Relaxed crystal structures

Y4Hf4N9 (Immm), relaxed in r2SCAN:
{"group": "Immm", "cell": {"a": 3.304, "b": 14.003, "c": 10.214}, "sites": [["Y", "8l", 0, 0.3418, 0.3376], ["Hf", "4g", 0, 0.332, 0], ["Hf", "4i", 0, 0, 0.3388], ["N", "4g", 0, 0.1832, 0], ["N", "2d", 0.5, 0, 0.5], ["N", "4j", 0.5, 0, 0.2134], ["N", "8l", 0, 0.1609, 0.3465]]}

Y4Hf5N10 (P2/m), relaxed in r2SCAN:
{"group": "P2/m", "cell": {"a": 8.177, "b": 3.295, "c": 9.873, "beta": 103.93}, "sites": [["Y", "2n", 0.2809, 0.5, 0.9081], ["Y", "2n", 0.1073, 0.5, 0.2863], ["Hf", "2m", 0.4215, 0, 0.2032], ["Hf", "2m", 0.1906, 0, 0.5966], ["Hf", "1h", 0.5, 0.5, 0.5], ["N", "2m", 0.1021, 0, 0.7786], ["N", "2n", 0.2691, 0.5, 0.1328], ["N", "1d", 0.5, 0, 0], ["N", "2m", 0.3184, 0, 0.4063], ["N", "2n", 0.616, 0.5, 0.3147], ["N", "1f", 0, 0.5, 0.5]]}

Y4Hf5N10 (P2/m), relaxed in LDA:
{"group": "P2/m", "cell": {"a": 8.064, "b": 3.248, "c": 9.733, "beta": 103.92}, "sites": [["Y", "2n", 0.2808, 0.5, 0.9077], ["Y", "2n", 0.1075, 0.5, 0.2864], ["Hf", "2m", 0.4228, 0, 0.2037], ["Hf", "2m", 0.191, 0, 0.5957], ["Hf", "1h", 0.5, 0.5, 0.5], ["N", "2m", 0.102, 0, 0.7789], ["N", "2n", 0.2686, 0.5, 0.1325], ["N", "1d", 0.5, 0, 0], ["N", "2m", 0.3177, 0, 0.4061], ["N", "2n", 0.6164, 0.5, 0.3142], ["N", "1f", 0, 0.5, 0.5]]}

Y2Hf7N10 (C2/m), relaxed in r2SCAN:
{"group": "C2/m", "cell": {"a": 16.749, "b": 3.206, "c": 9.605, "beta": 96.65}, "sites": [["Y", "4i", 0.9711, 0, 0.7998], ["Hf", "4i", 0.1456, 0, 0.6928], ["Hf", "4i", 0.2127, 0, 0.1191], ["Hf", "2d", 0, 0.5, 0.5], ["Hf", "4i", 0.6781, 0, 0.4065], ["N", "4i", 0.5575, 0, 0.7166], ["N", "4i", 0.6324, 0, 0.1839], ["N", "4i", 0.2013, 0, 0.8988], ["N", "4i", 0.9116, 0, 0.549], ["N", "4i", 0.7334, 0, 0.641]]}

Y4Hf5N10 (C2/m), relaxed in r2SCAN:
{"group": "C2/m", "cell": {"a": 17.546, "b": 3.296, "c": 9.207, "beta": 104.67}, "sites": [["Y", "4i", 0.5989, 0, 0.2872], ["Y", "4i", 0.5936, 0, 0.8161], ["Hf", "2c", 0, 0, 0.5], ["Hf", "4i", 0.2058, 0, 0.1053], ["Hf", "4i", 0.1953, 0, 0.598], ["N", "4i", 0.0029, 0, 0.2716], ["N", "4i", 0.6313, 0, 0.0682], ["N", "4i", 0.6028, 0, 0.5525], ["N", "4i", 0.2095, 0, 0.3566], ["N", "4i", 0.1974, 0, 0.8458]]}

Y3Hf5N9 (Cm), relaxed in r2SCAN:
{"group": "Cm", "cell": {"a": 17.311, "b": 3.272, "c": 10.072, "beta": 126.81}, "sites": [["Y", "2a", 0.342, 0, 0.004], ["Y", "2a", 0.6566, 0, 0.3116], ["Y", "2a", 0.3443, 0, 0.6807], ["Hf", "2a", 0.663, 0, 0.9944], ["Hf", "2a", 0.3351, 0, 0.3335], ["Hf", "2a", 0.6688, 0, 0.6669], ["Hf", "2a", 0.004, 0, 0.6676], ["Hf", "2a", 0.0016, 0, 0.3405], ["N", "2a", 0.178, 0, 0.1583], ["N", "2a", 0.8189, 0, 0.8177], ["N", "2a", 0.501, 0, 0.5036], ["N", "2a", 0.5119, 0, 0.8084], ["N", "2a", 0.5008, 0, 0.2123], ["N", "2a", 0.1656, 0, 0.8298], ["N", "2a", 0.8398, 0, 0.494], ["N", "2a", 0.1625, 0, 0.5065], ["N", "2a", 0.8351, 0, 0.1784]]}

Y4Hf5N10 (C2/m), relaxed in r2SCAN:
{"group": "C2/m", "cell": {"a": 17.203, "b": 3.28, "c": 9.284, "beta": 102.93}, "sites": [["Y", "4i", 0.5886, 0, 0.8251], ["Y", "4i", 0.1955, 0, 0.6023], ["Hf", "2c", 0, 0, 0.5], ["Hf", "4i", 0.2033, 0, 0.1041], ["Hf", "4i", 0.6019, 0, 0.2926], ["N", "4i", 0.012, 0, 0.2683], ["N", "4i", 0.6224, 0, 0.0788], ["N", "4i", 0.5922, 0, 0.5451], ["N", "4i", 0.1969, 0, 0.3439], ["N", "4i", 0.1981, 0, 0.8623]]}

Y4Hf5N10 (Cm), relaxed in r2SCAN:
{"group": "Cm", "cell": {"a": 17.414, "b": 3.285, "c": 9.24, "beta": 104.06}, "sites": [["Y", "2a", 0.599, 0, 0.288], ["Y", "2a", 0.5882, 0, 0.819], ["Y", "2a", 0.4069, 0, 0.1773], ["Y", "2a", 0.194, 0, 0.5983], ["Hf", "2a", 0.397, 0, 0.7059], ["Hf", "2a", 0.8036, 0, 0.3984], ["Hf", "2a", -0.0027, 0, 0.4977], ["Hf", "2a", 0.205, 0, 0.1008], ["Hf", "2a", 0.7954, 0, 0.8913], ["N", "2a", 0.001, 0, 0.2707], ["N", "2a", 0.9848, 0, 0.7306], ["N", "2a", 0.6284, 0, 0.0676], ["N", "2a", 0.3743, 0, 0.9186], ["N", "2a", 0.5886, 0, 0.5505], ["N", "2a", 0.3968, 0, 0.4509], ["N", "2a", 0.2111, 0, 0.348], ["N", "2a", 0.8017, 0, 0.6446], ["N", "2a", 0.1988, 0, 0.8568], ["N", "2a", 0.8028, 0, 0.1462]]}

Y3Hf4N8 (C2/m), relaxed in r2SCAN:
{"group": "C2/m", "cell": {"a": 14.39, "b": 3.286, "c": 11.119, "beta": 129.21}, "sites": [["Y", "4i", 0.5001, 0, 0.223], ["Y", "2c", 0, 0, 0.5], ["Hf", "4i", 0.7478, 0, 0.1258], ["Hf", "4i", 0.2537, 0, 0.3778], ["N", "4i", 0.143, 0, 0.9534], ["N", "4i", 0.6626, 0, 0.2276], ["N", "4i", 0.1298, 0, 0.433], ["N", "4i", 0.3688, 0, 0.3038]]}

Y3Hf4N8 (C2/m), relaxed in r2SCAN:
{"group": "C2/m", "cell": {"a": 11.223, "b": 3.276, "c": 11.307, "beta": 100.67}, "sites": [["Y", "4i", 0.5115, 0, 0.7695], ["Y", "2c", 0, 0, 0.5], ["Hf", "4i", 0.7319, 0, 0.114], ["Hf", "4i", 0.2456, 0, 0.3721], ["N", "4i", 0.1314, 0, 0.1969], ["N", "4i", 0.6614, 0, 0.9298], ["N", "4i", 0.1398, 0, 0.6898], ["N", "4i", 0.3644, 0, 0.5617]]}
